Relaxed point defects in Zr4SSe3O4 (R3)

Each is one defect in a periodic cell, named by the atoms that it adds and removes. Nearby atoms may have rearranged, and its site needn't be the most stable one. Unless it was free, the lattice is the bulk crystal's, which may come from another functional.

N in place of one O atom (NO15S4Se12Zr16, charge +3), loosely relaxed in r2SCAN:
48
Lattice="0 9.4673 3.3788 8.199 -4.7337 3.3788 8.199 4.7337 -3.3788" pbc="T T T"
Zr 8.086 4.699 -2.578
Zr 10.121 2.853 -0.334
Zr 8.804 7.384 -0.324
Zr 12.841 0.393 -0.215
O 4.069 2.333 -0.235
Zr 5.515 3.915 -0.245
O 8.179 9.399 -0.208
Zr 9.588 10.962 -0.245
O 12.181 2.427 -0.112
S 8.173 4.727 -0.019
Zr 12.337 7.117 0.742
Zr 8.142 0.018 0.791
Zr 4.12 7.082 0.823
O 0.787 1.859 1.096
O 10.294 6.866 1.078
O 9.41 12.55 1.13
O 14.269 -0.268 1.187
O 6.114 -0.227 1.161
O 8.985 1.892 1.151
O 13.456 5.4 1.162
O 5.331 5.48 1.17
O 2.065 6.775 1.237
O 4.924 8.997 1.168
O 12.988 9.059 1.221
O 9.467 -1.543 1.254
Se 3.306 0.445 2.147
Se 14.293 2.66 2.184
Se 2.803 3.98 2.191
Se 10.2 9.756 2.23
Se 6.9 11.09 2.188
Se 11.505 0.478 2.273
Se 6.267 2.842 2.28
Se 7.473 7.394 2.256
Se 10.921 4.062 2.383
Zr 10.231 -1.849 3.147
Zr 5.474 -0.813 3.086
Zr 14.344 5.17 3.085
Zr 9.874 6.674 3.078
Zr 4.765 9.808 3.079
Zr 8.875 2.421 3.157
Zr 5.847 5.328 3.181
S 8.138 -0.047 3.391
S 4.036 7.135 3.4
S 12.355 7.15 3.353
N 9.474 4.606 3.634
Se 7.422 2.781 5.55
Se 10.142 4.929 5.481
Se 6.857 6.332 5.55

N in place of one O atom (NO15S4Se12Zr16, atomic moments summing to 0.7 μB), loosely relaxed in r2SCAN:
48
Lattice="0 9.4673 3.3788 8.199 -4.7337 3.3788 8.199 4.7337 -3.3788" pbc="T T T"
Zr 8.176 4.734 -2.558
O 9.454 3.118 -2.164
Se 6.91 1.641 -1.14
Se 11.56 5.197 -1.134
Se 6.15 7.436 -1.143
Zr 10.249 2.863 -0.25
Zr 8.818 7.458 -0.276
O 4.09 2.367 -0.208
O 12.307 2.384 -0.18
Zr 5.528 3.937 -0.24
O 8.193 9.474 -0.19
Zr 9.633 11.031 -0.221
S 8.182 4.759 -0.002
Zr 8.209 0.009 0.822
Zr 4.132 7.131 0.842
Zr 12.295 7.122 0.82
O 9.458 -1.663 1.193
O 6.151 -0.24 1.186
O 14.311 -0.237 1.2
O 0.817 1.903 1.17
O 9.01 1.919 1.164
O 5.363 5.454 1.202
O 13.559 5.475 1.189
N 2.043 6.8 1.173
O 10.231 6.869 1.174
O 4.92 9.062 1.186
Se 6.903 -3.098 2.241
Se 6.142 2.695 2.238
Se 2.793 4.004 2.205
Se 11.004 4.015 2.219
Se 7.454 7.564 2.234
Se 2.05 9.707 2.21
Se 10.256 9.792 2.246
Se 11.522 0.458 2.273
Se 15.645 7.564 2.253
Zr 10.237 -1.897 3.118
Zr 5.553 -0.791 3.13
Zr 8.813 2.73 3.094
Zr 6.146 5.234 3.135
Zr 14.343 5.24 3.125
Zr 9.647 6.295 3.108
Zr 4.731 9.811 3.126
Zr 12.916 9.828 3.117
O 8.197 4.769 3.187
S 8.205 0.007 3.371
S 4.114 7.131 3.392
S 12.29 7.135 3.369
O 4.903 4.301 4.558

N in place of one O atom (NO15S4Se12Zr16, charge +2, atomic moments summing to 0.7 μB), loosely relaxed in r2SCAN:
48
Lattice="0 9.4673 3.3788 8.199 -4.7337 3.3788 8.199 4.7337 -3.3788" pbc="T T T"
Zr 8.148 4.729 -2.59
O 8.948 6.64 -2.205
Zr 10.149 2.826 -0.331
Zr 8.808 7.394 -0.26
Zr 12.87 0.384 -0.211
O 4.114 2.396 -0.182
Zr 2.038 2.852 -0.195
Zr 5.544 3.942 -0.248
O 8.181 9.411 -0.19
Zr 9.593 10.978 -0.238
O 12.215 2.408 -0.141
S 8.181 4.721 -0.029
Zr 8.127 -0.024 0.786
Zr 4.099 7.108 0.83
Zr 12.323 7.112 0.78
O 8.969 1.855 1.132
O 10.291 6.846 1.14
O 9.424 12.549 1.141
O 14.306 -0.254 1.18
O 6.089 -0.229 1.164
O 13.469 5.41 1.184
O 5.319 5.497 1.175
O 2.066 6.792 1.236
O 4.899 9.011 1.164
O 13.005 9.052 1.232
O 9.46 -1.562 1.278
Se 3.313 0.458 2.204
Se 14.278 2.674 2.211
Se 2.802 3.982 2.236
Se 10.887 4.029 2.229
Se 10.208 9.744 2.239
Se 6.896 11.085 2.196
Se 11.504 0.474 2.273
Se 6.241 2.83 2.278
Se 7.479 7.391 2.279
Zr 5.489 -0.811 3.096
Zr 8.878 2.369 3.131
N 9.239 4.513 3.06
Zr 14.347 5.191 3.104
Zr 4.713 9.849 3.091
Zr 5.852 5.32 3.173
Zr 9.864 6.562 3.163
S 8.106 -0.082 3.39
S 4.035 7.133 3.402
S 12.362 7.143 3.379
Se 7.447 2.795 5.548
Se 6.871 6.327 5.546
Se 10.234 5.073 5.6

N in place of one O atom (NO35S9Se27Zr36, charge -1), relaxed in r2SCAN:
108
Lattice="4.0995 7.1005 10.1364 4.0995 -7.1005 10.1364 8.199 0 -10.1364" pbc="T T T"
Zr 8.196 -0.001 -9.333
S 8.2 0 -6.796
Zr 8.79 -1.971 -3.64
N 8.198 0 -3.563
Zr 6.195 0.468 -3.644
Zr 9.609 1.495 -3.637
O 10.245 -2.614 -2.186
O 4.908 -0.467 -2.188
O 9.438 3.08 -2.188
Se 10.999 -5.492 -1.156
Se 2.043 0.317 -1.153
Se 11.551 5.17 -1.154
Se 7.446 -1.936 -1.125
Se 10.249 0.315 -1.125
Se 6.898 1.616 -1.129
Zr 9.647 -3.181 -0.265
Zr 4.723 0.334 -0.268
Zr 10.227 2.84 -0.269
Zr 8.196 0 0.818
O 9.457 -1.652 1.184
O 6.138 -0.265 1.186
O 8.997 1.916 1.185
Se 10.243 -4.414 2.223
Se 6.902 -3.129 2.23
Se 3.355 0.433 2.223
Se 11.553 0.439 2.233
Se 6.139 2.683 2.234
Se 10.996 3.975 2.221
Zr 12.92 -4.396 3.118
Zr 2.031 -1.896 3.116
Zr 10.235 -1.895 3.118
Zr 5.543 -0.822 3.122
Zr 8.818 2.709 3.12
Zr 9.644 6.283 3.121
O 4.102 -2.373 3.175
O 12.302 -2.361 3.175
O 8.191 4.735 3.175
S 8.2 0 3.368
Zr 8.207 -4.743 4.196
Zr 4.083 2.36 4.197
Zr 12.297 2.38 4.196
O 9.467 -6.385 4.533
O 5.364 0.719 4.549
O 2.034 2.094 4.536
O 13.091 4.29 4.535
O 6.139 -4.999 4.556
O 8.989 -2.815 4.55
O 13.557 0.716 4.554
O 10.238 2.093 4.551
O 4.896 4.282 4.555
Se 3.347 -4.298 5.608
Se 11.545 -4.268 5.596
Se 14.343 -2.055 5.609
Se 6.142 -2.05 5.611
Se 2.829 -0.768 5.59
Se 10.999 -0.76 5.606
Se 7.453 2.803 5.61
Se 10.219 5.029 5.596
Se 6.901 6.347 5.604
Zr 5.545 -5.548 6.496
Zr 8.817 -2.033 6.493
Zr 6.129 0.477 6.491
Zr 14.327 0.47 6.492
Zr 9.651 1.549 6.496
Zr 4.723 5.07 6.494
O 8.198 0.001 6.56
S 8.19 -4.721 6.741
S 4.118 2.369 6.741
S 12.293 2.351 6.741
Zr 4.084 -2.361 7.568
Zr 12.295 -2.381 7.568
Zr 8.208 4.74 7.568
O 5.348 -4.017 7.935
O 10.234 -2.632 7.94
O 13.1 -0.461 7.936
O 4.898 -0.448 7.939
O 9.46 3.079 7.938
O 6.144 4.477 7.937
Se 7.449 -1.928 8.986
Se 10.241 0.313 8.987
Se 6.904 1.609 8.983
O 8.193 -4.733 9.937
Zr 6.13 -4.259 9.869
Zr 9.64 -3.19 9.879
Zr 4.718 0.345 9.876
Zr 12.918 0.336 9.871
O 4.101 2.372 9.937
O 12.3 2.363 9.937
Zr 10.237 2.838 9.875
Zr 5.548 3.916 9.873
S 4.106 -2.363 10.125
S 12.293 -2.363 10.125
S 8.2 4.727 10.125
Zr 8.196 -0.001 10.947
O 4.9 -5.184 11.308
O 9.454 -1.651 11.315
O 6.14 -0.262 11.317
O 14.335 -0.262 11.309
O 8.998 1.912 11.316
O 5.357 5.446 11.306
Se 6.902 -3.124 12.36
Se 11.548 0.438 12.363
Se 6.142 2.68 12.363
Zr 10.23 -1.894 13.253
Zr 5.546 -0.818 13.257
Zr 8.819 2.704 13.255
S 8.2 0 13.5
O 8.198 0.001 16.694

N in place of one O atom (NO35S9Se27Zr36, charge +1), relaxed in r2SCAN:
108
Lattice="4.0995 7.1005 10.1364 4.0995 -7.1005 10.1364 8.199 0 -10.1364" pbc="T T T"
Zr 8.184 0.008 -9.349
S 8.203 -0.01 -6.809
N 9.148 -0.258 -3.875
Zr 8.878 -2.296 -3.628
Zr 5.852 0.587 -3.644
Zr 9.835 1.687 -3.592
O 4.828 -0.431 -2.171
O 10.293 -2.646 -2.137
O 9.463 3.137 -2.119
Se 10.987 -5.498 -1.155
Se 7.485 -1.911 -1.193
Se 2.035 0.325 -1.154
Se 6.917 1.564 -1.227
Se 11.565 5.18 -1.161
Se 10.294 0.355 -1.102
Zr 9.648 -3.19 -0.225
Zr 4.718 0.342 -0.236
Zr 10.254 2.864 -0.214
Zr 8.219 0.005 0.808
O 9.457 -1.649 1.19
O 6.159 -0.259 1.168
O 8.983 1.926 1.186
Se 10.233 -4.422 2.232
Se 6.875 -3.104 2.208
Se 3.352 0.441 2.215
Se 11.553 0.417 2.232
Se 6.155 2.687 2.219
Se 11.006 3.987 2.239
Zr 1.999 -1.908 3.049
Zr 12.93 -4.423 3.12
Zr 10.237 -1.907 3.126
Zr 5.547 -0.806 3.101
Zr 8.82 2.72 3.12
Zr 9.647 6.307 3.103
O 12.299 -2.398 3.209
O 4.065 -2.337 3.212
O 8.214 4.755 3.196
S 8.196 0.004 3.366
Zr 8.13 -4.697 4.137
Zr 12.296 2.314 4.156
Zr 4.131 2.398 4.153
O 9.399 -6.319 4.509
O 13.57 0.68 4.548
O 2.1 2.112 4.527
O 13.093 4.222 4.506
O 4.917 4.311 4.543
O 6.089 -4.981 4.55
O 8.987 -2.827 4.565
O 5.309 0.695 4.568
O 10.24 2.125 4.559
Se 3.306 -4.278 5.63
Se 14.342 -2.09 5.62
Se 6.093 -2.042 5.603
Se 10.998 -0.783 5.6
Se 2.702 -0.735 5.593
Se 7.457 2.814 5.596
Se 10.313 5.195 5.646
Se 6.919 6.371 5.601
Se 11.588 -4.435 5.659
Zr 5.5 -5.546 6.5
Zr 8.807 -2.016 6.496
O 8.191 -0.005 6.547
Zr 14.319 0.438 6.497
Zr 6.14 0.479 6.499
Zr 9.637 1.536 6.488
Zr 4.736 5.092 6.487
S 8.113 -4.712 6.729
S 12.265 2.249 6.736
S 4.168 2.407 6.737
Zr 4.13 -2.365 7.635
Zr 12.275 -2.378 7.596
Zr 8.209 4.725 7.568
O 5.352 -4.02 7.947
O 10.217 -2.648 7.924
O 13.092 -0.479 7.94
O 4.899 -0.432 7.937
O 9.476 3.089 7.907
O 6.16 4.483 7.916
Se 7.448 -1.926 8.984
Se 10.23 0.316 8.978
Se 6.921 1.615 8.971
Zr 5.56 3.92 9.85
O 8.218 -4.731 9.927
Zr 6.143 -4.266 9.884
Zr 9.648 -3.177 9.875
Zr 12.901 0.34 9.868
Zr 4.737 0.361 9.89
O 12.288 2.375 9.936
Zr 10.229 2.846 9.857
O 4.125 2.39 9.951
S 12.269 -2.352 10.144
S 8.212 4.729 10.121
S 4.129 -2.361 10.163
Zr 8.2 0.009 10.95
O 4.892 -5.179 11.309
O 9.446 -1.651 11.307
O 6.15 -0.262 11.323
O 14.323 -0.27 11.299
O 8.999 1.926 11.309
O 5.359 5.453 11.274
Se 6.909 -3.126 12.348
Se 11.533 0.45 12.345
Se 6.143 2.666 12.336
Zr 10.247 -1.873 13.237
Zr 8.783 2.721 13.242
Zr 5.553 -0.851 13.251
S 8.202 0.006 13.499
O 8.189 0 16.681
